Relaxed surfaces of Ti3ON (R-3)

Miller indices refer to the conventional cell with roughly a = 5.2 Å, c = 14.4 Å. A slab's termination, or an adsorbate's site, needn't be the most stable one. Unless it was free, the lattice is the bulk crystal's, which may come from another functional.

A (0001) slab (6 N, 6 O and 18 Ti atoms), relaxed in r2SCAN:
30
Lattice="5.1613 0 0 -2.5807 4.4699 0 0 0 28.9779" pbc="T T F"
O 0 0 7.567
Ti 3.486 0.023 8.52
Ti 0.858 1.439 8.52
Ti 3.398 3.007 8.52
N 0 2.98 9.585
N 2.581 1.49 9.723
Ti -0.863 1.535 10.823
Ti 1.683 2.956 10.823
Ti -0.82 4.45 10.823
O 0 0 11.971
O 0 2.98 12.174
Ti 3.472 0.011 13.323
Ti 0.855 1.458 13.323
Ti 3.416 3.001 13.323
N 2.581 1.49 14.415
N 0 0 14.563
Ti 1.726 0.032 15.655
Ti 4.27 1.479 15.655
Ti 1.746 2.959 15.655
O 0 2.98 16.804
O 2.581 1.49 17.006
Ti 0.82 1.51 18.155
Ti -1.683 3.004 18.155
Ti 0.863 4.425 18.155
N 0 0 19.255
N 0 2.98 19.393
Ti 1.723 0.051 20.458
Ti 4.256 1.467 20.458
Ti 1.763 2.952 20.458
O 2.581 1.49 21.411

A (11-23) slab (10 N, 10 O and 30 Ti atoms), relaxed in r2SCAN:
50
Lattice="5.6705 0 0 2.349 8.6256 0 0 0 25.9857" pbc="T T F"
O 6.455 7.518 7.536
N 1.323 1.205 8.342
N 1.967 4.131 8.26
Ti 2.961 2.357 8.404
Ti 4.834 8.134 8.366
Ti 3.778 5.078 8.483
Ti 5.254 0.089 8.587
Ti 5.971 3.01 8.659
Ti 6.691 5.876 8.657
O 4.807 6.433 9.529
O 4.172 3.465 9.644
Ti 1.47 1.109 10.517
Ti 2.236 4.025 10.537
Ti 3.029 6.901 10.527
N 5.311 0.097 10.638
N 6.975 5.83 10.741
Ti 4.335 1.86 10.92
Ti 5.129 4.823 10.937
Ti 5.926 7.64 10.896
O 2.441 2.408 11.822
O 4.177 8.132 11.914
Ti 5.606 0.02 12.74
Ti 6.365 2.934 12.815
Ti 7.14 5.738 12.781
N 4.663 1.823 13.008
N 5.301 4.729 12.978
Ti 2.824 0.813 13.204
Ti 3.599 3.618 13.171
Ti 4.358 6.531 13.245
O 2.466 7.046 14.071
O 1.853 4.144 14.164
Ti 4.836 1.729 15.049
Ti 5.63 4.692 15.065
Ti 6.387 7.537 15.09
N 2.99 0.722 15.245
N 4.653 6.454 15.348
Ti 2.058 2.526 15.449
Ti 2.824 5.442 15.469
Ti 3.614 8.276 15.459
O 5.792 3.087 16.342
O 5.158 0.118 16.456
Ti 3.274 0.676 17.328
Ti 3.993 3.541 17.327
Ti 4.71 6.463 17.399
Ti 0.516 1.473 17.502
Ti 1.333 4.194 17.582
N 2.971 5.347 17.644
Ti 7.48 7.043 17.619
N 2.327 2.421 17.726
O 5.858 7.659 18.45

A (10-14) slab (8 N, 8 O and 24 Ti atoms), relaxed in r2SCAN:
40
Lattice="5.1613 0 0 0 7.6677 0 0 0 25.8825" pbc="T T F"
Ti 1.589 2.905 7.525
N 5.11 2.139 8.204
Ti 4.431 4.158 8.406
O 0.059 6.039 8.359
Ti 0.83 0.267 8.484
O 2.604 7.271 9.048
N 2.603 3.441 9.088
Ti 3.408 1.516 9.186
Ti 1.769 5.32 9.207
Ti 0.906 2.653 10.144
Ti 4.249 6.491 10.137
Ti 3.422 3.81 11.003
O 2.611 1.836 11.149
N 2.569 5.679 11.113
Ti 1.697 7.609 11.054
O 5.153 3.103 11.931
N 5.157 6.91 11.935
Ti 4.344 1.115 12.042
Ti 0.855 5.001 12.002
Ti 3.457 6.113 12.896
Ti 1.705 2.274 12.986
Ti 0.817 7.272 13.84
N 0.005 1.477 13.947
Ti 4.306 3.386 13.88
O 0.008 5.284 13.951
O 2.551 6.551 14.734
Ti 3.464 0.778 14.828
N 2.593 2.708 14.77
Ti 1.739 4.576 14.879
Ti 0.912 1.896 15.745
Ti 4.255 5.734 15.738
Ti 3.393 3.067 16.675
Ti 1.753 6.87 16.696
O 2.557 1.116 16.835
N 2.559 4.946 16.794
Ti 4.331 0.452 17.398
O 5.103 2.348 17.524
Ti 0.73 4.229 17.476
N 0.051 6.248 17.678
Ti 3.572 5.482 18.358

A (10-11) slab (6 N, 6 O and 18 Ti atoms), relaxed in r2SCAN:
30
Lattice="5.1613 0 0 -2.5807 5.0492 0 0 0 26.8547" pbc="T T F"
Ti 1.023 0.731 7.545
O 0.133 4.834 7.704
Ti 1.531 3.488 8.209
N -0.02 2.194 8.401
Ti 3.448 1.241 8.877
Ti -0.87 3.908 9.411
N 2.582 2.835 9.818
Ti 0.892 1.601 10.206
O 2.592 0.363 10.642
Ti 1.751 4.312 10.949
Ti 3.424 2.083 11.629
O -0.001 0.974 11.974
Ti -0.886 4.749 12.383
N 2.568 3.559 12.734
Ti 0.847 2.509 13.104
Ti 4.315 0.129 13.751
N 0.013 4.128 14.121
Ti 3.467 2.938 14.472
O 0.001 1.664 14.88
Ti 1.738 0.555 15.225
Ti 0.829 3.375 15.906
O 2.57 2.275 16.213
Ti 4.269 1.037 16.649
N -0.001 4.852 17.037
Ti -1.711 3.779 17.444
Ti 1.713 1.397 17.978
N 0.02 0.444 18.454
Ti 1.05 4.199 18.646
O 2.447 2.853 19.151
Ti 4.138 1.907 19.309

A (2-1-13) slab (10 N, 10 O and 30 Ti atoms), relaxed in r2SCAN:
50
Lattice="5.6705 0 0 2.349 8.6256 0 0 0 26.0063" pbc="T T F"
N 4.381 8.054 7.535
O 0.866 2.83 8.215
O 7.176 5.755 8.338
Ti 6.012 7.5 8.39
Ti 4.673 1.896 8.465
Ti 5.469 4.62 8.455
Ti 1.851 1.021 8.623
Ti 3.304 6.857 8.561
Ti 2.57 3.907 8.684
N 3.672 0.55 9.527
N 4.34 3.445 9.644
Ti 5.406 0.045 10.533
Ti 6.253 2.97 10.556
Ti 7.01 5.83 10.576
O 3.213 6.845 10.647
O 1.492 1.116 10.776
Ti 3.382 2.14 10.899
Ti 4.205 5.044 10.903
Ti 4.987 7.944 10.905
N 6.046 4.548 11.835
N 6.698 7.441 11.904
Ti 2.068 4.017 12.841
Ti 2.861 6.971 12.786
Ti 1.32 1.202 12.851
O 3.226 2.224 12.978
O 3.821 5.122 13.029
Ti 4.186 0.375 13.22
Ti 4.979 3.329 13.165
Ti 5.727 6.145 13.155
N 2.698 8.53 14.102
N 1.001 2.798 14.171
Ti 2.842 2.302 15.103
Ti 3.664 5.207 15.107
Ti 4.409 8.028 15.101
O 5.555 6.23 15.23
O 3.834 0.501 15.359
Ti 5.707 1.516 15.431
Ti 6.464 4.376 15.451
Ti 7.312 7.301 15.473
N 2.706 3.901 16.362
N 3.375 6.796 16.48
Ti 4.477 3.439 17.322
Ti 3.743 0.489 17.445
Ti 5.196 6.325 17.384
Ti 2.374 5.45 17.541
Ti 1.578 2.726 17.551
Ti 3.384 8.472 17.616
O 5.541 1.591 17.668
O 6.181 4.516 17.792
N 5.015 7.918 18.471

A (11-26) slab (12 N, 12 O and 36 Ti atoms), relaxed in r2SCAN:
60
Lattice="7.6677 0 0 -3.4743 8.237 0 0 0 24.0943" pbc="T T F"
N 2.131 7.383 7.408
Ti 2.846 2.802 7.533
Ti 0.153 8.075 7.498
N 3.513 4.72 7.552
Ti 1.512 5.437 7.558
O -1.714 7.333 7.595
O -0.376 4.721 7.737
Ti 4.066 6.638 7.912
Ti 6.241 0.977 8.037
Ti 5.394 4.032 8.046
Ti 1.485 0.623 9.041
Ti 0.319 3.327 9.114
Ti -0.89 6.131 9.151
O 6.024 2.543 9.286
N 2.195 2.543 9.352
O 3.777 8.05 9.417
N -0.076 8.067 9.477
Ti 4.133 1.761 9.694
Ti 3.005 4.474 9.692
Ti 1.799 7.217 9.669
Ti 6.822 1.292 10.887
Ti 5.717 3.999 10.863
Ti 4.505 6.754 10.911
N -1.295 5.92 11.124
O 2.544 5.918 11.09
N -0.036 3.22 11.21
O 3.818 3.213 11.259
Ti 1.821 2.408 11.381
Ti -0.493 7.834 11.435
Ti 0.64 5.134 11.464
Ti 2.237 7.398 12.63
Ti 4.53 1.887 12.714
Ti 3.37 4.699 12.66
O 2.533 1.083 12.835
N 6.387 1.075 12.884
O 0.333 6.615 13.004
N 4.172 6.612 12.97
Ti 0.634 0.297 13.231
Ti -0.471 3.004 13.207
Ti -1.628 5.779 13.184
Ti 2.218 2.534 14.401
Ti 1.077 5.316 14.426
Ti -0.128 8.059 14.402
N 2.953 4.466 14.618
N 4.156 1.753 14.742
O -0.9 4.483 14.678
O 0.327 1.753 14.809
Ti 3.766 6.402 14.943
Ti 6.032 0.969 14.98
Ti 4.866 3.673 15.053
Ti 0.957 0.264 16.048
Ti 0.11 3.319 16.058
Ti -1.189 5.895 16.182
O 3.252 7.812 16.357
O 4.591 5.2 16.499
Ti 1.365 7.096 16.536
N -0.636 7.813 16.542
Ti 3.505 1.494 16.562
Ti 2.724 4.458 16.596
N 0.746 5.15 16.687

A (10-17) slab (12 N, 12 O and 36 Ti atoms), relaxed in r2SCAN:
60
Lattice="5.1613 0 0 -2.5807 11.4914 0 0 0 26.8295" pbc="T T F"
Ti 1.557 0.754 7.545
O 0.006 3.943 7.829
Ti 4.398 2.15 8.068
N 5.093 0.169 8.418
Ti 1.671 3.43 8.631
N 2.593 1.65 8.944
Ti -1.746 9.945 9.108
Ti -0.889 4.836 9.278
O 2.64 8.127 9.431
Ti 0.819 11.332 9.518
O 0.027 9.448 9.831
Ti 1.865 6.367 9.919
Ti 0.883 1.184 10.154
N 2.558 4.377 10.282
Ti -0.804 7.624 10.472
Ti 3.42 2.518 10.701
N 0.027 5.785 10.801
Ti 1.669 8.983 11.089
O 2.597 0.649 11.33
Ti 0.875 3.945 11.359
Ti -0.883 10.277 11.698
O 0 2.088 11.773
Ti 3.473 5.228 11.945
N -0.011 8.421 12.23
Ti 4.34 0.171 12.362
Ti 0.829 6.578 12.556
N 2.576 9.823 12.72
Ti 1.707 1.521 12.993
O 0.009 4.697 13.192
Ti -1.732 7.98 13.23
Ti 4.313 2.832 13.599
O 2.572 6.115 13.638
Ti 0.873 9.291 13.837
N 0.005 0.989 14.11
Ti 1.751 4.234 14.273
Ti -1.759 10.641 14.468
N 2.592 2.392 14.6
Ti -0.892 5.584 14.885
Ti 3.464 0.535 15.132
O 2.58 8.724 15.057
Ti 1.706 6.867 15.471
O -0.017 10.164 15.499
Ti 0.912 1.829 15.74
N 2.553 5.027 16.029
Ti -0.839 8.294 16.129
Ti 3.385 3.188 16.358
N 0.022 6.435 16.547
Ti 1.697 9.629 16.675
Ti 0.715 4.445 16.91
O 2.554 1.365 16.999
Ti -0.819 10.971 17.312
O -0.059 2.685 17.398
Ti 3.47 5.976 17.552
Ti 4.327 0.867 17.721
N -0.012 9.162 17.886
Ti 0.909 7.382 18.198
N 2.649 10.643 18.411
Ti -1.818 8.663 18.761
O 2.575 6.869 19
Ti 1.023 10.058 19.285

A (01-15) slab (10 N, 10 O and 30 Ti atoms), relaxed in r2SCAN:
50
Lattice="5.1613 0 0 2.5807 8.8754 0 0 0 26.4132" pbc="T T F"
Ti 3.552 3.514 7.576
N 2.784 5.341 7.665
O 5.096 0.014 7.839
Ti 6.965 7.02 7.912
Ti 0.78 1.753 8.182
Ti 4.326 5.944 8.738
O 5.183 7.776 8.696
Ti 3.45 0.739 8.932
N 2.499 2.65 8.961
Ti 1.705 4.556 9.326
Ti 3.403 8.359 9.748
N 5.152 1.437 9.999
Ti 4.253 3.298 10.122
O 5.176 5.147 10.357
Ti 6.044 7.118 10.615
Ti 1.73 2.087 10.88
O 2.594 4.029 11.244
Ti 3.482 5.938 11.418
N 2.594 7.774 11.531
Ti 4.335 0.798 11.761
Ti 6.006 4.672 12.21
N 5.166 6.608 12.466
Ti 4.269 8.438 12.604
O 2.585 1.447 12.698
Ti 3.435 3.385 13.047
Ti 6.888 7.225 13.367
O 5.157 0.288 13.715
Ti 0.892 2.172 13.809
N 5.156 4.003 13.947
Ti 4.317 5.938 14.203
Ti 3.407 0.937 14.653
N 2.567 2.837 14.882
Ti 1.68 4.673 14.995
O 2.567 6.582 15.169
Ti 3.431 8.523 15.533
Ti 4.279 3.492 15.798
O 5.146 5.463 16.056
Ti 6.069 7.312 16.291
N 2.59 0.298 16.414
Ti 1.758 2.252 16.665
Ti 3.456 6.054 17.088
Ti 4.292 0.996 17.481
N 2.662 7.961 17.452
O 5.14 2.835 17.717
Ti 5.997 4.667 17.675
Ti 4.382 8.857 18.232
Ti 3.358 3.591 18.502
O 2.646 1.721 18.574
N 2.378 5.269 18.748
Ti 6.771 7.096 18.837

A (20-25) slab (12 N, 12 O and 36 Ti atoms), relaxed in r2SCAN:
60
Lattice="5.1613 0 0 -2.5807 12.19 0 0 0 26.1366" pbc="T T F"
Ti 1.66 4.813 7.522
Ti 1.004 2.118 7.822
N -0.004 3.91 8.002
O 2.668 1.3 8.301
Ti -0.693 5.802 8.645
Ti 3.482 3.088 8.829
O 0.082 7.622 9.025
Ti 4.083 0.163 9.188
N 2.641 4.929 9.194
Ti 0.847 9.446 9.548
Ti 1.79 6.731 9.7
N -0.064 11.208 9.821
Ti 0.938 3.887 9.992
O 2.622 8.636 9.981
Ti 1.696 0.988 10.202
Ti -1.77 10.454 10.554
O 2.614 2.845 10.782
N -0.025 0.123 10.901
Ti -0.9 7.633 10.875
Ti 3.439 4.829 11.121
Ti 4.328 1.922 11.474
N 2.576 6.618 11.642
Ti 0.866 11.336 11.72
O 0.001 3.897 11.835
Ti 1.692 8.501 12.011
Ti 0.856 5.747 12.347
O 2.6 10.31 12.552
Ti 1.699 2.844 12.655
N 0 7.617 12.726
Ti 0.826 0.058 12.862
Ti -0.826 9.4 13.275
N 0 1.842 13.411
Ti 3.462 6.615 13.481
O -0.019 11.338 13.585
Ti 4.306 3.712 13.789
Ti 3.469 0.958 14.126
O -0.001 5.561 14.302
Ti 1.714 10.312 14.416
N 2.585 2.84 14.494
Ti 0.833 7.536 14.663
Ti 1.722 4.63 15.016
N 0.025 9.335 15.236
Ti 0.9 1.825 15.262
O 2.547 6.613 15.354
Ti -0.811 11.195 15.583
Ti -1.696 8.471 15.934
Ti -0.938 5.571 16.144
O 2.539 0.823 16.156
N 2.645 10.44 16.316
Ti 3.372 2.727 16.436
Ti 4.315 0.012 16.589
N 2.52 4.529 16.943
Ti 1.079 9.296 16.949
O -0.082 1.836 17.112
Ti 1.68 6.37 17.308
Ti 0.693 3.656 17.492
O 2.493 8.159 17.836
N 0.004 5.548 18.135
Ti -1.004 7.341 18.314
Ti 3.501 4.645 18.614

A (01-12) slab (6 N, 6 O and 18 Ti atoms), relaxed in r2SCAN:
30
Lattice="5.1613 0 0 0 5.6705 0 0 0 24.8405" pbc="T T F"
Ti 3.534 0.964 7.561
Ti 4.184 3.748 7.584
N 0.048 1.981 7.811
O 2.509 4.806 7.799
Ti 0.837 0.251 8.612
Ti 1.723 2.996 8.587
N 2.575 1.284 9.284
O 0.026 4.136 9.299
Ti 4.315 2.252 9.877
Ti 3.384 5.1 9.887
Ti 1.771 1.458 11.144
Ti 0.847 4.343 11.197
O 0.019 2.447 11.739
N 2.581 5.303 11.746
Ti 4.269 0.698 12.418
Ti 3.473 3.596 12.422
O 2.562 1.847 13.102
N 5.161 4.661 13.094
Ti 1.734 5.622 13.644
Ti 0.809 2.836 13.697
Ti 3.427 2.042 14.963
Ti 4.358 4.864 14.954
O 2.555 0.158 15.541
N 0.006 3.01 15.556
Ti 1.744 4.043 16.228
Ti 0.858 1.298 16.253
N 2.533 2.313 17.03
O 0.072 5.158 17.041
Ti 3.558 0.546 17.256
Ti 4.208 3.33 17.28

A (2-1-16) slab (12 N, 12 O and 36 Ti atoms), relaxed in r2SCAN:
60
Lattice="7.6677 0 0 -3.4743 8.237 0 0 0 26.3642" pbc="T T F"
Ti 2.849 1.254 7.583
O 3.654 8.064 8.528
Ti -2.079 7.461 8.64
N -0.031 7.955 8.62
Ti 0.241 1.71 8.698
N 2.098 2.622 8.746
O 5.998 2.465 8.858
Ti 5.233 0.603 9.128
Ti 4.13 3.22 9.085
Ti 3.045 6.21 9.247
Ti 1.54 3.896 10.224
Ti 0.346 6.586 10.162
Ti 2.662 1.095 10.26
O -0.36 4.692 10.431
N 3.456 4.688 10.43
O -1.603 7.37 10.619
N 2.196 7.396 10.599
Ti 7.607 0.032 10.843
Ti 5.32 5.431 10.842
Ti 6.483 2.777 10.856
Ti 3.81 3.259 11.938
Ti 5.01 0.459 12.01
Ti 2.655 5.951 11.988
O 3.112 1.308 12.234
N 6.908 1.31 12.244
O 1.827 3.995 12.346
N 5.674 4.01 12.338
Ti 1.114 2.044 12.611
Ti -0.082 4.85 12.598
Ti -1.217 7.59 12.638
Ti 6.13 2.568 13.726
Ti 4.994 5.308 13.767
Ti 3.799 8.114 13.753
N -0.762 6.148 14.026
O 3.086 6.162 14.018
N 1.479 0.61 14.12
O 5.275 0.612 14.131
Ti 3.377 1.462 14.354
Ti 2.257 4.206 14.376
Ti 1.103 6.899 14.427
Ti 0.78 1.889 15.521
Ti -0.407 4.726 15.522
Ti -1.57 7.38 15.508
O -1.152 2.787 15.745
N 2.716 2.762 15.765
N 1.456 5.469 15.934
O 5.273 5.466 15.933
Ti 5.725 0.826 16.104
Ti 3.372 6.261 16.14
Ti 4.567 3.571 16.202
Ti 1.868 3.948 17.117
Ti 3.154 1.318 17.236
Ti 0.783 6.938 17.279
O -1.085 7.692 17.507
N 2.814 7.535 17.618
Ti 0.478 0.21 17.666
N 4.944 2.203 17.745
Ti -0.676 2.697 17.724
O 1.258 2.093 17.836
Ti 5.538 0.666 18.781
